Relaxed surfaces of N4Ti8O8K (P-3m1)

Miller indices refer to the conventional cell with roughly a = 6.0 Å, c = 8.8 Å. A slab's termination, or an adsorbate's site, needn't be the most stable one. Unless it was free, the lattice is the bulk crystal's, which may come from another functional.

A (0001) slab (2 K, 8 N, 16 O and 16 Ti atoms), relaxed in r2SCAN:
42
Lattice="5.9451 0 0 0 10.2972 0 0 0 24.5466" pbc="T T F"
K 0 10.279 8.08
O 0 1.653 10.018
O 2.973 1.671 10.04
O 1.486 4.281 10.018
O 4.459 4.281 10.018
O 0 6.911 10.054
O 2.973 6.908 10.054
O 1.472 9.452 10.058
O 4.473 9.452 10.058
Ti 1.478 5.924 10.947
Ti 4.467 5.924 10.947
Ti 0 3.359 11.032
Ti 2.973 3.372 11.012
Ti 2.973 8.569 10.994
Ti 1.498 0.868 11.103
Ti 4.447 0.868 11.103
Ti 0 8.54 11.092
N 0 5.184 12.228
N 2.973 5.171 12.216
N 1.486 2.574 12.273
N 4.459 2.574 12.273
N 1.486 7.723 12.273
N 4.459 7.723 12.273
N 0 10.274 12.331
N 2.973 10.262 12.318
Ti 1.474 4.281 13.443
Ti 4.471 4.281 13.443
Ti 0 1.777 13.534
Ti 2.973 1.79 13.515
Ti 2.973 6.906 13.454
Ti 0 6.877 13.553
Ti 1.495 9.522 13.599
Ti 4.45 9.522 13.599
O 1.486 0.868 14.529
O 4.459 0.868 14.529
O 0 3.478 14.507
O 2.973 3.495 14.529
O 1.501 5.994 14.488
O 4.445 5.994 14.488
O 0 8.537 14.492
O 2.973 8.535 14.492
K 2.973 5.166 16.467

A (0001) slab with F added as an adsorbate (1 F, 4 K, 16 N, 32 O and 32 Ti atoms), relaxed in r2SCAN with the first 50 atoms held:
85
Lattice="5.9451 10.2972 0 -5.9451 10.2972 0 0 0 24.5466" pbc="T T F"
K 0 10.279 6.83
K 0 20.577 6.83
O 0 1.653 8.768
O -1.486 4.281 8.768
O 1.486 4.281 8.768
O -2.973 6.908 8.804
O 0 6.911 8.804
O 2.973 6.908 8.804
O -4.473 9.452 8.808
O -1.472 9.452 8.808
O 1.472 9.452 8.808
O 4.473 9.452 8.808
O -2.973 11.968 8.79
O 0 11.951 8.768
O 2.973 11.968 8.79
O -1.486 14.578 8.768
O 1.486 14.578 8.768
O 0 17.208 8.804
Ti -1.478 5.924 9.697
Ti 1.478 5.924 9.697
Ti -2.973 8.569 9.744
Ti 2.973 8.569 9.744
Ti -1.478 16.221 9.697
Ti 1.478 16.221 9.697
Ti 0 3.359 9.782
Ti 0 8.54 9.842
Ti -2.973 13.669 9.762
Ti 0 13.656 9.782
Ti 2.973 13.669 9.762
Ti 0 18.837 9.842
Ti -4.447 11.165 9.853
Ti -1.498 11.165 9.853
Ti 1.498 11.165 9.853
Ti 4.447 11.165 9.853
N -1.486 2.574 11.023
N 1.486 2.574 11.023
N -2.973 5.171 10.966
N 0 5.184 10.978
N 2.973 5.171 10.966
N -4.459 7.723 11.023
N -1.486 7.723 11.023
N 1.486 7.723 11.023
N 4.459 7.723 11.023
N -1.486 12.872 11.023
N 1.486 12.872 11.023
N 0 15.481 10.978
N -2.973 10.262 11.068
N 0 10.274 11.081
N 2.973 10.262 11.068
N 0 20.572 11.081
Ti 0.017 1.763 12.241
Ti -1.44 4.26 12.214
Ti 1.485 4.269 12.154
Ti -2.973 6.939 12.233
Ti 2.973 6.889 12.196
Ti -0.017 12.06 12.241
Ti -1.485 14.566 12.154
Ti 1.44 14.558 12.214
Ti 0.003 6.889 12.314
Ti -4.425 9.527 12.269
Ti -1.52 9.527 12.269
Ti 2.973 12.083 12.259
Ti -0.003 17.186 12.314
Ti 1.477 9.519 12.372
Ti 4.468 9.519 12.372
O -1.505 5.992 13.234
O 1.499 5.987 13.229
O 0.007 8.544 13.239
O 2.973 8.546 13.232
O -1.499 16.284 13.229
O 1.505 16.289 13.234
O -0.007 18.841 13.239
O 0.014 3.47 13.257
O -2.973 8.558 13.255
O 1.485 11.165 13.273
O 4.46 11.164 13.273
O -0.014 13.767 13.257
O 2.973 13.792 13.269
O -4.464 11.166 13.44
O -1.481 11.166 13.44
O -2.973 13.803 13.37
Ti -2.972 12.073 13.954
K 2.973 15.443 15.225
K 2.973 5.258 15.289
F -2.973 12.387 15.744

A (0001) slab with F added as an adsorbate (1 F, 4 K, 16 N, 32 O and 32 Ti atoms), relaxed in r2SCAN with the first 50 atoms held:
85
Lattice="5.9451 10.2972 0 -5.9451 10.2972 0 0 0 24.5466" pbc="T T F"
K 0 10.279 6.83
K 0 20.577 6.83
O 0 1.653 8.768
O -1.486 4.281 8.768
O 1.486 4.281 8.768
O -2.973 6.908 8.804
O 0 6.911 8.804
O 2.973 6.908 8.804
O -4.473 9.452 8.808
O -1.472 9.452 8.808
O 1.472 9.452 8.808
O 4.473 9.452 8.808
O -2.973 11.968 8.79
O 0 11.951 8.768
O 2.973 11.968 8.79
O -1.486 14.578 8.768
O 1.486 14.578 8.768
O 0 17.208 8.804
Ti -1.478 5.924 9.697
Ti 1.478 5.924 9.697
Ti -2.973 8.569 9.744
Ti 2.973 8.569 9.744
Ti -1.478 16.221 9.697
Ti 1.478 16.221 9.697
Ti 0 3.359 9.782
Ti 0 8.54 9.842
Ti -2.973 13.669 9.762
Ti 0 13.656 9.782
Ti 2.973 13.669 9.762
Ti 0 18.837 9.842
Ti -4.447 11.165 9.853
Ti -1.498 11.165 9.853
Ti 1.498 11.165 9.853
Ti 4.447 11.165 9.853
N -1.486 2.574 11.023
N 1.486 2.574 11.023
N -2.973 5.171 10.966
N 0 5.184 10.978
N 2.973 5.171 10.966
N -4.459 7.723 11.023
N -1.486 7.723 11.023
N 1.486 7.723 11.023
N 4.459 7.723 11.023
N -1.486 12.872 11.023
N 1.486 12.872 11.023
N 0 15.481 10.978
N -2.973 10.262 11.068
N 0 10.274 11.081
N 2.973 10.262 11.068
N 0 20.572 11.081
Ti -1.488 4.286 12.176
Ti 1.475 4.279 12.213
Ti 2.972 6.905 12.231
Ti -1.484 14.575 12.218
Ti 1.496 14.574 12.242
Ti 0.001 1.779 12.284
Ti -2.971 6.897 12.261
Ti 0.005 6.885 12.317
Ti -2.971 12.086 12.261
Ti 0 12.072 12.279
Ti 2.97 12.081 12.259
Ti -0.006 17.18 12.32
Ti -4.451 9.528 12.351
Ti -1.495 9.529 12.352
Ti 1.496 9.528 12.352
Ti 4.45 9.532 12.351
O -1.486 5.992 13.209
O 1.498 5.996 13.21
O -2.972 8.539 13.228
O 0.001 8.542 13.23
O 2.974 8.539 13.23
O -0.001 13.78 13.235
O -1.502 16.294 13.215
O 1.49 16.299 13.193
O -0.003 18.837 13.233
O -0.013 3.479 13.251
O -4.463 11.166 13.27
O -1.486 11.166 13.271
O 1.487 11.165 13.273
O 4.462 11.17 13.278
O -2.974 13.796 13.26
O 2.987 13.787 13.262
K -1.309 4.34 15.597
K 2.817 5.09 15.557
F 0.752 4.775 16.591

A (0001) slab (4 K, 16 N, 32 O and 32 Ti atoms), relaxed in r2SCAN with the first 50 atoms held:
84
Lattice="5.9451 10.2972 0 -5.9451 10.2972 0 0 0 24.5466" pbc="T T F"
K 0 10.279 6.83
K 0 20.577 6.83
O 0 1.653 8.768
O -1.486 4.281 8.768
O 1.486 4.281 8.768
O -2.973 6.908 8.804
O 0 6.911 8.804
O 2.973 6.908 8.804
O -4.473 9.452 8.808
O -1.472 9.452 8.808
O 1.472 9.452 8.808
O 4.473 9.452 8.808
O -2.973 11.968 8.79
O 0 11.951 8.768
O 2.973 11.968 8.79
O -1.486 14.578 8.768
O 1.486 14.578 8.768
O 0 17.208 8.804
Ti -1.478 5.924 9.697
Ti 1.478 5.924 9.697
Ti -2.973 8.569 9.744
Ti 2.973 8.569 9.744
Ti -1.478 16.221 9.697
Ti 1.478 16.221 9.697
Ti 0 3.359 9.782
Ti 0 8.54 9.842
Ti -2.973 13.669 9.762
Ti 0 13.656 9.782
Ti 2.973 13.669 9.762
Ti 0 18.837 9.842
Ti -4.447 11.165 9.853
Ti -1.498 11.165 9.853
Ti 1.498 11.165 9.853
Ti 4.447 11.165 9.853
N -1.486 2.574 11.023
N 1.486 2.574 11.023
N -2.973 5.171 10.966
N 0 5.184 10.978
N 2.973 5.171 10.966
N -4.459 7.723 11.023
N -1.486 7.723 11.023
N 1.486 7.723 11.023
N 4.459 7.723 11.023
N -1.486 12.872 11.023
N 1.486 12.872 11.023
N 0 15.481 10.978
N -2.973 10.262 11.068
N 0 10.274 11.081
N 2.973 10.262 11.068
N 0 20.572 11.081
Ti -1.475 4.282 12.192
Ti 1.475 4.282 12.193
Ti -2.973 6.907 12.207
Ti 2.973 6.908 12.207
Ti -1.475 14.579 12.193
Ti 1.475 14.579 12.192
Ti 0 1.78 12.283
Ti 0 6.878 12.304
Ti -2.972 12.091 12.265
Ti 0 12.078 12.283
Ti 2.973 12.09 12.264
Ti 0 17.175 12.303
Ti -4.451 9.526 12.35
Ti -1.494 9.526 12.35
Ti 1.494 9.526 12.35
Ti 4.451 9.526 12.35
O -1.501 5.994 13.238
O 1.501 5.993 13.238
O -2.973 8.535 13.24
O 0 8.537 13.242
O 2.973 8.535 13.24
O -1.501 16.291 13.238
O 1.501 16.291 13.238
O 0 18.834 13.242
O 0 3.478 13.257
O -4.458 11.165 13.28
O -1.487 11.164 13.28
O 1.486 11.164 13.279
O 4.459 11.164 13.279
O -2.973 13.792 13.281
O 0 13.775 13.257
O 2.973 13.791 13.28
K -2.972 5.161 15.219
K 2.973 5.163 15.219
